Relaxed structures from a DFT study of the reaction PHC(CH3)3* → PC(CH3)3* + H* (decomposition of an adsorbed fragment; the group's H moves to a surface Si atom that is three or more bonds from its site, and its P atom bonds to a surface Si atom that is two bonds from its site) at the two atoms of one dimer (Si-PHC(CH3)3 and Si-H) on otherwise clean Si(001)-2×1

They can include metastable forms and reference structures, such as a clean host or a free molecule. Learned potentials proposed many of the starting structures, and made any amorphous part.

A slab (C4H43PSi112), relaxed in r2SCAN+rVV10 with the first 64 atoms held:
160
Lattice="15.3748 0 0 0 15.3748 0 0 0 27.5" pbc="T T F"
H 1.922 0.789 6
H 5.766 0.789 6
H 9.609 0.789 6
H 13.453 0.789 6
H 1.922 3.055 6
H 5.766 3.055 6
H 9.609 3.055 6
H 13.453 3.055 6
H 1.922 4.633 6
H 5.766 4.633 6
H 9.609 4.633 6
H 13.453 4.633 6
H 1.922 6.899 6
H 5.766 6.899 6
H 9.609 6.899 6
H 13.453 6.899 6
H 1.922 8.476 6
H 5.766 8.476 6
H 9.609 8.476 6
H 13.453 8.476 6
H 1.922 10.742 6
H 5.766 10.742 6
H 9.609 10.742 6
H 13.453 10.742 6
H 1.922 12.32 6
H 5.766 12.32 6
H 9.609 12.32 6
H 13.453 12.32 6
H 1.922 14.586 6
H 5.766 14.586 6
H 9.609 14.586 6
H 13.453 14.586 6
Si 1.922 1.922 6.968
Si 5.766 1.922 6.968
Si 9.609 1.922 6.968
Si 13.453 1.922 6.968
Si 1.922 5.766 6.968
Si 5.766 5.766 6.968
Si 9.609 5.766 6.968
Si 13.453 5.766 6.968
Si 1.922 9.609 6.968
Si 5.766 9.609 6.968
Si 9.609 9.609 6.968
Si 13.453 9.609 6.968
Si 1.922 13.453 6.968
Si 5.766 13.453 6.968
Si 9.609 13.453 6.968
Si 13.453 13.453 6.968
Si 0 1.922 8.327
Si 3.844 1.922 8.327
Si 7.687 1.922 8.327
Si 11.531 1.922 8.327
Si 0 5.766 8.327
Si 3.844 5.766 8.327
Si 7.687 5.766 8.327
Si 11.531 5.766 8.327
Si 0 9.609 8.327
Si 3.844 9.609 8.327
Si 7.687 9.609 8.327
Si 11.531 9.609 8.327
Si 0 13.453 8.327
Si 3.844 13.453 8.327
Si 7.687 13.453 8.327
Si 11.531 13.453 8.327
Si 15.313 -0.002 9.681
Si 3.896 3.847 9.685
Si 7.65 3.849 9.69
Si 15.334 3.843 9.694
Si 11.541 3.852 9.715
Si 3.869 7.678 9.677
Si 7.649 7.683 9.682
Si 11.593 7.673 9.655
Si 15.339 7.686 9.671
Si 3.885 11.539 9.662
Si 7.657 11.533 9.666
Si 11.599 11.548 9.67
Si 15.352 11.535 9.689
Si 3.876 15.372 9.701
Si 7.647 15.372 9.705
Si 11.541 15.365 9.702
Si 1.893 0 10.942
Si 1.936 3.843 10.94
Si 9.643 7.65 10.894
Si 1.909 7.69 10.943
Si 1.948 11.532 10.942
Si 9.631 11.571 10.894
Si 9.573 3.876 11.008
Si 9.59 15.346 11.007
Si 5.746 7.66 11.122
Si 13.461 7.684 11.115
Si 5.762 11.548 11.093
Si 13.474 11.545 11.146
Si 13.431 15.368 11.144
Si 13.445 3.841 11.159
Si 5.778 3.855 11.152
Si 5.765 15.37 11.173
Si 9.752 9.61 12.087
Si 1.911 1.923 12.269
Si 9.582 1.922 12.302
Si 1.916 5.766 12.266
Si 9.54 5.821 12.346
Si 1.959 9.611 12.272
Si 9.581 13.403 12.348
Si 1.91 13.453 12.27
Si 5.742 9.615 12.445
Si 13.456 5.781 12.545
Si 13.507 9.602 12.514
Si 5.759 1.935 12.565
Si 13.435 1.91 12.564
Si 5.776 5.77 12.587
Si 5.759 13.422 12.567
Si 13.426 13.458 12.576
Si 7.881 9.598 13.391
Si 11.462 9.612 13.696
Si 0.095 1.812 13.807
Si 11.405 1.815 13.827
Si 3.725 2.035 13.805
Si 7.774 2.024 13.839
Si 3.73 5.655 13.797
Si 11.424 5.838 13.796
Si 0.106 5.883 13.805
Si 0.137 9.503 13.791
Si 3.783 9.718 13.81
Si 3.726 13.337 13.803
Si 11.385 13.48 13.844
Si 0.095 13.56 13.809
Si 7.764 5.82 13.937
Si 7.74 13.286 13.914
Si 0.975 3.846 14.536
Si 2.876 7.694 14.532
Si 1.002 11.536 14.535
Si 2.857 15.373 14.537
Si 10.506 3.841 14.562
Si 8.655 15.35 14.586
Si 10.775 7.77 14.98
Si 8.372 7.943 14.961
Si 8.441 11.221 14.972
Si 10.839 11.479 14.976
Si 8.303 3.881 15.241
Si 10.871 15.349 15.229
Si 0.634 -0.001 15.261
Si 3.197 3.848 15.264
Si 0.65 7.697 15.261
Si 3.228 11.526 15.27
P 7.392 9.61 16.252
H 11.354 7.798 16.354
H 11.383 11.404 16.364
H 9.901 10.168 17.902
H 9.617 8.427 18.016
C 7.803 9.621 18.092
H 7.935 11.794 18.177
H 7.243 7.523 18.302
C 9.284 9.402 18.376
H 6.294 11.167 18.407
H 5.903 8.653 18.557
C 7.35 10.983 18.618
C 6.972 8.498 18.716
H 9.464 9.442 19.456
H 7.493 11.021 19.702
H 7.156 8.463 19.794

A slab (C4H43PSi112), relaxed in r2SCAN+rVV10 with the first 64 atoms held:
160
Lattice="15.3748 0 0 0 15.3748 0 0 0 27.5" pbc="T T F"
H 1.922 0.789 6
H 5.766 0.789 6
H 9.609 0.789 6
H 13.453 0.789 6
H 1.922 3.055 6
H 5.766 3.055 6
H 9.609 3.055 6
H 13.453 3.055 6
H 1.922 4.633 6
H 5.766 4.633 6
H 9.609 4.633 6
H 13.453 4.633 6
H 1.922 6.899 6
H 5.766 6.899 6
H 9.609 6.899 6
H 13.453 6.899 6
H 1.922 8.476 6
H 5.766 8.476 6
H 9.609 8.476 6
H 13.453 8.476 6
H 1.922 10.742 6
H 5.766 10.742 6
H 9.609 10.742 6
H 13.453 10.742 6
H 1.922 12.32 6
H 5.766 12.32 6
H 9.609 12.32 6
H 13.453 12.32 6
H 1.922 14.586 6
H 5.766 14.586 6
H 9.609 14.586 6
H 13.453 14.586 6
Si 1.922 1.922 6.968
Si 5.766 1.922 6.968
Si 9.609 1.922 6.968
Si 13.453 1.922 6.968
Si 1.922 5.766 6.968
Si 5.766 5.766 6.968
Si 9.609 5.766 6.968
Si 13.453 5.766 6.968
Si 1.922 9.609 6.968
Si 5.766 9.609 6.968
Si 9.609 9.609 6.968
Si 13.453 9.609 6.968
Si 1.922 13.453 6.968
Si 5.766 13.453 6.968
Si 9.609 13.453 6.968
Si 13.453 13.453 6.968
Si 0 1.922 8.327
Si 3.844 1.922 8.327
Si 7.687 1.922 8.327
Si 11.531 1.922 8.327
Si 0 5.766 8.327
Si 3.844 5.766 8.327
Si 7.687 5.766 8.327
Si 11.531 5.766 8.327
Si 0 9.609 8.327
Si 3.844 9.609 8.327
Si 7.687 9.609 8.327
Si 11.531 9.609 8.327
Si 0 13.453 8.327
Si 3.844 13.453 8.327
Si 7.687 13.453 8.327
Si 11.531 13.453 8.327
Si 15.313 -0.002 9.682
Si 3.896 3.847 9.685
Si 7.651 3.849 9.69
Si 15.334 3.843 9.694
Si 11.542 3.852 9.715
Si 3.868 7.678 9.677
Si 7.649 7.683 9.681
Si 11.592 7.673 9.655
Si 15.338 7.686 9.672
Si 3.884 11.539 9.661
Si 7.657 11.533 9.666
Si 11.6 11.548 9.669
Si 15.352 11.535 9.688
Si 3.875 15.372 9.701
Si 7.647 15.371 9.704
Si 11.54 15.365 9.702
Si 1.893 0.001 10.942
Si 1.936 3.843 10.94
Si 1.908 7.69 10.943
Si 9.641 7.65 10.895
Si 1.948 11.532 10.941
Si 9.632 11.571 10.894
Si 9.575 3.877 11.009
Si 9.589 15.346 11.007
Si 5.746 7.66 11.121
Si 13.461 7.684 11.115
Si 5.762 11.548 11.092
Si 13.474 11.544 11.146
Si 13.43 15.367 11.145
Si 13.445 3.841 11.159
Si 5.777 3.855 11.151
Si 5.764 15.37 11.171
Si 9.752 9.61 12.087
Si 1.911 1.923 12.27
Si 9.584 1.924 12.3
Si 1.917 5.766 12.266
Si 9.542 5.821 12.347
Si 1.959 9.612 12.272
Si 9.58 13.403 12.347
Si 1.91 13.453 12.27
Si 5.741 9.615 12.443
Si 13.456 5.781 12.546
Si 13.506 9.601 12.516
Si 5.758 1.935 12.563
Si 13.435 1.91 12.564
Si 5.776 5.771 12.587
Si 5.757 13.423 12.565
Si 13.426 13.457 12.577
Si 7.879 9.599 13.389
Si 11.46 9.611 13.698
Si 0.095 1.811 13.807
Si 11.404 1.818 13.825
Si 3.726 2.036 13.806
Si 7.774 2.021 13.834
Si 3.731 5.655 13.799
Si 11.422 5.837 13.798
Si 0.106 5.884 13.805
Si 0.138 9.504 13.792
Si 3.784 9.719 13.81
Si 3.726 13.337 13.803
Si 11.385 13.476 13.843
Si 0.095 13.56 13.809
Si 7.765 5.821 13.936
Si 7.738 13.288 13.91
Si 0.974 3.845 14.537
Si 2.877 7.695 14.532
Si 1.003 11.536 14.536
Si 2.857 15.373 14.537
Si 10.505 3.841 14.565
Si 8.65 15.349 14.588
Si 10.771 7.768 14.981
Si 8.37 7.948 14.961
Si 8.434 11.223 14.972
Si 10.834 11.477 14.978
Si 8.299 3.879 15.232
Si 10.868 15.348 15.219
Si 3.196 3.848 15.264
Si 0.652 7.698 15.262
Si 3.231 11.526 15.271
Si 0.634 15.373 15.261
P 7.39 9.61 16.257
H 11.346 7.79 16.357
H 11.378 11.399 16.366
H 9.899 9.039 17.907
H 9.63 10.782 18.015
C 7.805 9.605 18.097
H 7.903 7.429 18.177
H 7.285 11.709 18.328
H 6.278 8.085 18.444
C 9.288 9.811 18.378
H 5.915 10.606 18.541
C 7.341 8.25 18.631
C 6.984 10.735 18.723
H 9.468 9.775 19.458
H 7.506 8.208 19.712
H 7.15 10.751 19.804

A slab (C4H43PSi112), relaxed in r2SCAN+rVV10 with the first 64 atoms held:
160
Lattice="15.3748 0 0 0 15.3748 0 0 0 27.5" pbc="T T F"
H 1.922 0.789 6
H 5.766 0.789 6
H 9.609 0.789 6
H 13.453 0.789 6
H 1.922 3.055 6
H 5.766 3.055 6
H 9.609 3.055 6
H 13.453 3.055 6
H 1.922 4.633 6
H 5.766 4.633 6
H 9.609 4.633 6
H 13.453 4.633 6
H 1.922 6.899 6
H 5.766 6.899 6
H 9.609 6.899 6
H 13.453 6.899 6
H 1.922 8.476 6
H 5.766 8.476 6
H 9.609 8.476 6
H 13.453 8.476 6
H 1.922 10.742 6
H 5.766 10.742 6
H 9.609 10.742 6
H 13.453 10.742 6
H 1.922 12.32 6
H 5.766 12.32 6
H 9.609 12.32 6
H 13.453 12.32 6
H 1.922 14.586 6
H 5.766 14.586 6
H 9.609 14.586 6
H 13.453 14.586 6
Si 1.922 1.922 6.968
Si 5.766 1.922 6.968
Si 9.609 1.922 6.968
Si 13.453 1.922 6.968
Si 1.922 5.766 6.968
Si 5.766 5.766 6.968
Si 9.609 5.766 6.968
Si 13.453 5.766 6.968
Si 1.922 9.609 6.968
Si 5.766 9.609 6.968
Si 9.609 9.609 6.968
Si 13.453 9.609 6.968
Si 1.922 13.453 6.968
Si 5.766 13.453 6.968
Si 9.609 13.453 6.968
Si 13.453 13.453 6.968
Si 0 1.922 8.327
Si 3.844 1.922 8.327
Si 7.687 1.922 8.327
Si 11.531 1.922 8.327
Si 0 5.766 8.327
Si 3.844 5.766 8.327
Si 7.687 5.766 8.327
Si 11.531 5.766 8.327
Si 0 9.609 8.327
Si 3.844 9.609 8.327
Si 7.687 9.609 8.327
Si 11.531 9.609 8.327
Si 0 13.453 8.327
Si 3.844 13.453 8.327
Si 7.687 13.453 8.327
Si 11.531 13.453 8.327
Si 15.314 0 9.678
Si 3.903 3.848 9.688
Si 7.652 3.848 9.69
Si 15.343 3.842 9.691
Si 11.545 3.852 9.713
Si 3.875 7.678 9.681
Si 7.648 7.682 9.683
Si 11.587 7.674 9.657
Si 15.335 7.684 9.666
Si 3.888 11.538 9.667
Si 7.654 11.533 9.667
Si 11.591 11.547 9.673
Si 15.345 11.538 9.68
Si 3.879 15.372 9.703
Si 7.648 15.372 9.706
Si 11.539 15.365 9.701
Si 1.893 0.006 10.939
Si 1.944 3.847 10.942
Si 1.906 7.685 10.932
Si 9.636 7.653 10.902
Si 1.939 11.544 10.928
Si 9.622 11.565 10.902
Si 9.576 3.873 11.004
Si 9.588 15.343 11.01
Si 13.454 3.836 11.148
Si 5.753 7.659 11.134
Si 13.459 7.683 11.108
Si 5.769 11.544 11.107
Si 13.471 11.548 11.139
Si 13.431 15.371 11.136
Si 5.785 3.857 11.16
Si 5.769 15.367 11.179
Si 9.716 9.608 12.107
Si 1.924 9.618 12.238
Si 1.916 1.926 12.27
Si 9.586 1.923 12.301
Si 1.924 5.771 12.269
Si 9.55 5.816 12.344
Si 1.905 13.459 12.264
Si 9.578 13.399 12.354
Si 13.471 5.773 12.527
Si 5.744 9.611 12.466
Si 13.492 9.603 12.5
Si 5.765 1.935 12.57
Si 13.442 1.91 12.557
Si 5.793 5.772 12.607
Si 5.767 13.42 12.582
Si 13.424 13.464 12.564
Si 7.873 9.586 13.471
Si 11.458 9.612 13.686
Si 0.099 1.815 13.805
Si 11.415 1.812 13.821
Si 3.73 2.037 13.809
Si 7.783 2.021 13.841
Si 3.737 5.659 13.807
Si 11.448 5.821 13.773
Si 0.109 5.885 13.802
Si 0.119 9.502 13.774
Si 3.732 9.723 13.758
Si 3.72 13.343 13.795
Si 11.392 13.475 13.834
Si 0.086 13.574 13.8
Si 7.749 13.285 13.942
Si 7.794 5.801 13.959
Si 2.853 0.002 14.537
Si 0.977 3.849 14.538
Si 2.855 7.695 14.517
Si 0.97 11.541 14.512
Si 10.522 3.836 14.562
Si 8.665 15.351 14.59
Si 10.823 7.745 14.956
Si 8.442 7.919 15
Si 8.458 11.215 15.026
Si 10.848 11.481 14.968
Si 3.189 11.524 15.235
Si 10.883 15.344 15.216
Si 0.63 0.003 15.262
Si 3.199 3.85 15.266
Si 8.32 3.864 15.258
Si 0.635 7.704 15.257
H 5.475 9.613 15.79
H 11.383 7.773 16.337
H 5.754 7.936 16.29
H 11.386 11.403 16.358
C 5.558 8.95 16.652
P 8.338 9.546 16.737
H 4.589 8.953 17.167
H 6.13 11.526 17.341
C 6.659 9.427 17.587
C 6.322 10.811 18.145
H 7.147 7.442 18.353
C 6.845 8.422 18.729
H 5.417 10.747 18.756
H 7.128 11.2 18.77
H 5.895 8.298 19.258
H 7.595 8.761 19.445

A slab (C4H43PSi112), relaxed in r2SCAN+rVV10 with the first 64 atoms held:
160
Lattice="15.3748 0 0 0 15.3748 0 0 0 27.5" pbc="T T F"
H 1.922 0.789 6
H 5.766 0.789 6
H 9.609 0.789 6
H 13.453 0.789 6
H 1.922 3.055 6
H 5.766 3.055 6
H 9.609 3.055 6
H 13.453 3.055 6
H 1.922 4.633 6
H 5.766 4.633 6
H 9.609 4.633 6
H 13.453 4.633 6
H 1.922 6.899 6
H 5.766 6.899 6
H 9.609 6.899 6
H 13.453 6.899 6
H 1.922 8.476 6
H 5.766 8.476 6
H 9.609 8.476 6
H 13.453 8.476 6
H 1.922 10.742 6
H 5.766 10.742 6
H 9.609 10.742 6
H 13.453 10.742 6
H 1.922 12.32 6
H 5.766 12.32 6
H 9.609 12.32 6
H 13.453 12.32 6
H 1.922 14.586 6
H 5.766 14.586 6
H 9.609 14.586 6
H 13.453 14.586 6
Si 1.922 1.922 6.968
Si 5.766 1.922 6.968
Si 9.609 1.922 6.968
Si 13.453 1.922 6.968
Si 1.922 5.766 6.968
Si 5.766 5.766 6.968
Si 9.609 5.766 6.968
Si 13.453 5.766 6.968
Si 1.922 9.609 6.968
Si 5.766 9.609 6.968
Si 9.609 9.609 6.968
Si 13.453 9.609 6.968
Si 1.922 13.453 6.968
Si 5.766 13.453 6.968
Si 9.609 13.453 6.968
Si 13.453 13.453 6.968
Si 0 1.922 8.327
Si 3.844 1.922 8.327
Si 7.687 1.922 8.327
Si 11.531 1.922 8.327
Si 0 5.766 8.327
Si 3.844 5.766 8.327
Si 7.687 5.766 8.327
Si 11.531 5.766 8.327
Si 0 9.609 8.327
Si 3.844 9.609 8.327
Si 7.687 9.609 8.327
Si 11.531 9.609 8.327
Si 0 13.453 8.327
Si 3.844 13.453 8.327
Si 7.687 13.453 8.327
Si 11.531 13.453 8.327
Si 15.305 0.001 9.683
Si 3.905 3.846 9.689
Si 7.668 3.847 9.696
Si 15.34 3.845 9.692
Si 11.56 3.854 9.71
Si 3.855 7.68 9.673
Si 7.637 7.686 9.674
Si 11.579 7.671 9.662
Si 15.324 7.684 9.678
Si 3.897 11.541 9.666
Si 7.669 11.535 9.673
Si 11.613 11.545 9.662
Si 15.366 11.533 9.683
Si 3.867 15.371 9.696
Si 7.63 15.369 9.698
Si 11.523 15.366 9.707
Si 1.887 0.001 10.94
Si 1.942 3.843 10.939
Si 9.617 7.644 10.894
Si 1.898 7.69 10.943
Si 1.958 11.533 10.941
Si 9.657 11.567 10.894
Si 9.604 3.871 11.008
Si 9.56 15.341 11.007
Si 13.416 0.004 11.145
Si 5.734 7.669 11.108
Si 13.445 7.674 11.131
Si 13.489 11.536 11.131
Si 5.776 11.557 11.106
Si 5.795 3.847 11.157
Si 13.458 3.851 11.16
Si 5.748 15.362 11.167
Si 9.752 9.605 12.086
Si 1.912 1.922 12.267
Si 9.583 1.917 12.301
Si 1.912 5.765 12.265
Si 9.581 5.813 12.349
Si 1.959 9.613 12.273
Si 9.538 13.396 12.345
Si 1.914 13.454 12.268
Si 5.742 9.614 12.443
Si 13.506 9.605 12.515
Si 13.454 13.452 12.547
Si 5.761 1.92 12.565
Si 13.434 1.922 12.565
Si 5.762 5.781 12.566
Si 13.427 5.774 12.577
Si 5.774 13.433 12.586
Si 7.88 9.619 13.389
Si 11.46 9.601 13.697
Si 0.098 1.818 13.805
Si 7.777 1.821 13.84
Si 3.726 2.028 13.803
Si 11.401 2.02 13.829
Si 3.727 5.658 13.796
Si 11.385 5.745 13.845
Si 0.1 5.88 13.804
Si 0.136 9.505 13.792
Si 3.785 9.72 13.811
Si 3.729 13.34 13.802
Si 11.419 13.387 13.796
Si 0.103 13.559 13.809
Si 7.74 5.925 13.915
Si 7.764 13.394 13.938
Si 0.985 3.849 14.537
Si 2.874 7.697 14.532
Si 1.008 11.533 14.537
Si 2.849 15.371 14.539
Si 10.49 0.002 14.568
Si 8.658 3.866 14.592
Si 10.831 7.741 14.98
Si 8.431 7.995 14.975
Si 8.378 11.273 14.956
Si 10.78 11.449 14.977
Si 10.876 3.869 15.224
Si 8.286 15.335 15.248
Si 0.626 0.003 15.261
Si 3.209 3.846 15.26
Si 0.65 7.695 15.256
Si 3.235 11.529 15.271
P 7.388 9.62 16.25
H 11.378 7.821 16.366
H 11.353 11.426 16.354
H 9.909 10.147 17.884
H 9.583 8.416 18.032
C 7.799 9.655 18.089
H 7.986 11.826 18.138
H 7.186 7.577 18.342
C 9.275 9.406 18.374
H 6.329 11.246 18.369
H 5.878 8.745 18.582
C 7.378 11.038 18.589
C 6.943 8.565 18.739
H 9.459 9.462 19.452
H 7.515 11.09 19.673
H 7.132 8.545 19.817

A slab (C4H43PSi112), relaxed in r2SCAN+rVV10 with the first 64 atoms held:
160
Lattice="15.3748 0 0 0 15.3748 0 0 0 27.5" pbc="T T F"
H 1.922 0.789 6
H 5.766 0.789 6
H 9.609 0.789 6
H 13.453 0.789 6
H 1.922 3.055 6
H 5.766 3.055 6
H 9.609 3.055 6
H 13.453 3.055 6
H 1.922 4.633 6
H 5.766 4.633 6
H 9.609 4.633 6
H 13.453 4.633 6
H 1.922 6.899 6
H 5.766 6.899 6
H 9.609 6.899 6
H 13.453 6.899 6
H 1.922 8.476 6
H 5.766 8.476 6
H 9.609 8.476 6
H 13.453 8.476 6
H 1.922 10.742 6
H 5.766 10.742 6
H 9.609 10.742 6
H 13.453 10.742 6
H 1.922 12.32 6
H 5.766 12.32 6
H 9.609 12.32 6
H 13.453 12.32 6
H 1.922 14.586 6
H 5.766 14.586 6
H 9.609 14.586 6
H 13.453 14.586 6
Si 1.922 1.922 6.968
Si 5.766 1.922 6.968
Si 9.609 1.922 6.968
Si 13.453 1.922 6.968
Si 1.922 5.766 6.968
Si 5.766 5.766 6.968
Si 9.609 5.766 6.968
Si 13.453 5.766 6.968
Si 1.922 9.609 6.968
Si 5.766 9.609 6.968
Si 9.609 9.609 6.968
Si 13.453 9.609 6.968
Si 1.922 13.453 6.968
Si 5.766 13.453 6.968
Si 9.609 13.453 6.968
Si 13.453 13.453 6.968
Si 0 1.922 8.327
Si 3.844 1.922 8.327
Si 7.687 1.922 8.327
Si 11.531 1.922 8.327
Si 0 5.766 8.327
Si 3.844 5.766 8.327
Si 7.687 5.766 8.327
Si 11.531 5.766 8.327
Si 0 9.609 8.327
Si 3.844 9.609 8.327
Si 7.687 9.609 8.327
Si 11.531 9.609 8.327
Si 0 13.453 8.327
Si 3.844 13.453 8.327
Si 7.687 13.453 8.327
Si 11.531 13.453 8.327
Si 15.306 0.001 9.682
Si 3.905 3.846 9.689
Si 7.668 3.847 9.697
Si 15.341 3.845 9.691
Si 11.56 3.853 9.71
Si 3.856 7.679 9.674
Si 7.636 7.685 9.675
Si 11.578 7.671 9.663
Si 15.324 7.684 9.677
Si 3.897 11.541 9.666
Si 7.669 11.535 9.674
Si 11.613 11.546 9.662
Si 15.367 11.533 9.682
Si 3.867 15.371 9.696
Si 7.629 15.37 9.698
Si 11.522 15.366 9.707
Si 1.887 0.001 10.939
Si 1.943 3.843 10.938
Si 9.615 7.646 10.896
Si 1.898 7.689 10.944
Si 1.958 11.533 10.942
Si 9.657 11.568 10.894
Si 9.604 3.871 11.008
Si 9.559 15.34 11.008
Si 13.416 0.003 11.143
Si 5.734 7.669 11.11
Si 13.445 7.674 11.13
Si 13.49 11.536 11.13
Si 5.775 11.557 11.107
Si 5.794 3.848 11.157
Si 13.46 3.85 11.158
Si 5.748 15.363 11.168
Si 9.751 9.608 12.087
Si 1.911 1.922 12.267
Si 9.584 1.918 12.301
Si 1.913 5.764 12.266
Si 9.582 5.813 12.348
Si 1.959 9.612 12.272
Si 9.54 13.396 12.347
Si 1.915 13.455 12.268
Si 5.741 9.614 12.445
Si 13.506 9.604 12.513
Si 13.455 13.452 12.545
Si 5.758 1.921 12.566
Si 13.436 1.921 12.563
Si 5.762 5.78 12.569
Si 13.429 5.774 12.573
Si 5.774 13.433 12.588
Si 7.879 9.624 13.392
Si 11.462 9.602 13.695
Si 0.097 1.815 13.806
Si 7.775 1.825 13.839
Si 3.724 2.029 13.805
Si 11.405 2.018 13.827
Si 3.726 5.657 13.797
Si 11.389 5.743 13.841
Si 0.099 5.878 13.804
Si 0.135 9.504 13.791
Si 3.783 9.719 13.811
Si 3.728 13.342 13.803
Si 11.422 13.387 13.797
Si 0.103 13.561 13.808
Si 7.742 5.924 13.917
Si 7.765 13.39 13.939
Si 0.981 3.847 14.538
Si 2.872 7.696 14.53
Si 1.004 11.533 14.534
Si 2.842 15.372 14.538
Si 10.495 0.001 14.57
Si 8.663 3.867 14.592
Si 10.836 7.738 14.976
Si 8.441 7.997 14.967
Si 8.379 11.27 14.967
Si 10.784 11.449 14.977
Si 10.883 3.869 15.219
Si 8.288 15.335 15.237
Si 0.619 0.001 15.268
Si 3.206 3.846 15.264
Si 0.647 7.695 15.257
Si 3.229 11.53 15.267
P 7.417 9.601 16.273
H 11.368 11.425 16.348
H 11.371 7.815 16.368
H 10.035 9.353 17.812
H 9.504 11.026 18.029
H 8.352 7.446 18.109
C 7.888 9.575 18.101
C 9.332 9.996 18.346
H 6.638 7.806 18.386
H 7.035 11.558 18.416
C 7.658 8.144 18.585
H 5.889 10.237 18.677
C 6.93 10.541 18.803
H 9.559 9.933 19.416
H 7.825 8.094 19.666
H 7.156 10.567 19.873

A slab (C4H43PSi112), relaxed in r2SCAN+rVV10 with the first 64 atoms held:
160
Lattice="15.3748 0 0 0 15.3748 0 0 0 27.5" pbc="T T F"
H 1.922 0.789 6
H 5.766 0.789 6
H 9.609 0.789 6
H 13.453 0.789 6
H 1.922 3.055 6
H 5.766 3.055 6
H 9.609 3.055 6
H 13.453 3.055 6
H 1.922 4.633 6
H 5.766 4.633 6
H 9.609 4.633 6
H 13.453 4.633 6
H 1.922 6.899 6
H 5.766 6.899 6
H 9.609 6.899 6
H 13.453 6.899 6
H 1.922 8.476 6
H 5.766 8.476 6
H 9.609 8.476 6
H 13.453 8.476 6
H 1.922 10.742 6
H 5.766 10.742 6
H 9.609 10.742 6
H 13.453 10.742 6
H 1.922 12.32 6
H 5.766 12.32 6
H 9.609 12.32 6
H 13.453 12.32 6
H 1.922 14.586 6
H 5.766 14.586 6
H 9.609 14.586 6
H 13.453 14.586 6
Si 1.922 1.922 6.968
Si 5.766 1.922 6.968
Si 9.609 1.922 6.968
Si 13.453 1.922 6.968
Si 1.922 5.766 6.968
Si 5.766 5.766 6.968
Si 9.609 5.766 6.968
Si 13.453 5.766 6.968
Si 1.922 9.609 6.968
Si 5.766 9.609 6.968
Si 9.609 9.609 6.968
Si 13.453 9.609 6.968
Si 1.922 13.453 6.968
Si 5.766 13.453 6.968
Si 9.609 13.453 6.968
Si 13.453 13.453 6.968
Si 0 1.922 8.327
Si 3.844 1.922 8.327
Si 7.687 1.922 8.327
Si 11.531 1.922 8.327
Si 0 5.766 8.327
Si 3.844 5.766 8.327
Si 7.687 5.766 8.327
Si 11.531 5.766 8.327
Si 0 9.609 8.327
Si 3.844 9.609 8.327
Si 7.687 9.609 8.327
Si 11.531 9.609 8.327
Si 0 13.453 8.327
Si 3.844 13.453 8.327
Si 7.687 13.453 8.327
Si 11.531 13.453 8.327
Si 15.307 0.002 9.68
Si 3.911 3.847 9.691
Si 7.67 3.847 9.697
Si 15.348 3.843 9.689
Si 11.563 3.853 9.709
Si 3.861 7.68 9.677
Si 7.636 7.685 9.676
Si 11.573 7.672 9.665
Si 15.321 7.682 9.673
Si 3.902 11.539 9.671
Si 7.667 11.536 9.675
Si 11.605 11.544 9.665
Si 15.36 11.536 9.675
Si 3.871 15.371 9.697
Si 7.629 15.369 9.698
Si 11.52 15.366 9.706
Si 1.888 0.005 10.936
Si 1.949 3.846 10.94
Si 9.611 7.649 10.903
Si 1.896 7.684 10.934
Si 1.95 11.543 10.929
Si 9.649 11.562 10.902
Si 9.605 3.868 11.008
Si 9.558 15.338 11.009
Si 13.417 0.007 11.136
Si 5.741 7.671 11.12
Si 13.444 7.672 11.124
Si 13.487 11.538 11.123
Si 5.782 11.554 11.12
Si 13.467 3.845 11.15
Si 5.801 3.851 11.164
Si 5.751 15.361 11.172
Si 9.716 9.606 12.106
Si 1.925 9.617 12.24
Si 1.918 1.924 12.267
Si 9.585 1.914 12.301
Si 1.92 5.768 12.269
Si 9.59 5.81 12.349
Si 1.91 13.46 12.262
Si 9.54 13.393 12.351
Si 5.745 9.612 12.466
Si 13.492 9.606 12.501
Si 13.453 13.458 12.532
Si 5.765 1.921 12.568
Si 13.441 1.92 12.56
Si 5.777 5.784 12.583
Si 13.443 5.765 12.56
Si 5.783 13.433 12.601
Si 7.874 9.611 13.471
Si 11.458 9.602 13.687
Si 0.102 1.819 13.803
Si 7.78 1.82 13.844
Si 3.731 2.031 13.806
Si 11.41 2.013 13.824
Si 3.735 5.664 13.805
Si 11.412 5.73 13.82
Si 0.104 5.878 13.803
Si 0.118 9.501 13.776
Si 3.735 9.726 13.762
Si 3.724 13.351 13.794
Si 11.429 13.386 13.789
Si 0.095 13.574 13.798
Si 7.765 5.912 13.938
Si 7.777 13.396 13.96
Si 2.842 0.003 14.538
Si 0.989 3.85 14.54
Si 2.856 7.699 14.519
Si 0.972 11.539 14.512
Si 8.681 3.854 14.595
Si 10.5 15.372 14.569
Si 10.879 7.718 14.953
Si 8.501 7.971 15.007
Si 8.398 11.269 15.019
Si 10.793 11.455 14.971
Si 10.901 3.866 15.213
Si 3.191 11.531 15.232
Si 0.618 0.006 15.267
Si 3.216 3.848 15.265
Si 0.635 7.7 15.254
Si 8.294 15.34 15.252
H 5.469 9.658 15.82
H 11.408 7.797 16.346
H 5.77 7.97 16.27
H 11.358 11.429 16.35
C 5.569 8.972 16.662
P 8.344 9.591 16.735
H 4.605 8.95 17.187
H 6.132 11.536 17.407
C 6.676 9.435 17.598
C 6.334 10.803 18.191
H 7.182 7.435 18.311
C 6.88 8.405 18.714
H 5.435 10.717 18.808
H 7.142 11.181 18.82
H 5.937 8.263 19.251
H 7.637 8.731 19.427
